Relaxed crystal structures

LaPdSi (I41md), relaxed in r2SCAN:
{"group": "I4_1md", "cell": {"a": 4.274, "c": 14.723}, "sites": [["La", "4a", 0, 0, 0], ["Pd", "4a", 0, 0, 0.5865], ["Si", "4a", 0, 0, 0.4191]]}

LaIrSi (I41md), relaxed in r2SCAN:
{"group": "I4_1md", "cell": {"a": 4.332, "c": 13.935}, "sites": [["La", "4a", 0, 0, 0], ["Ir", "4a", 0, 0, 0.5921], ["Si", "4a", 0, 0, 0.4203]]}
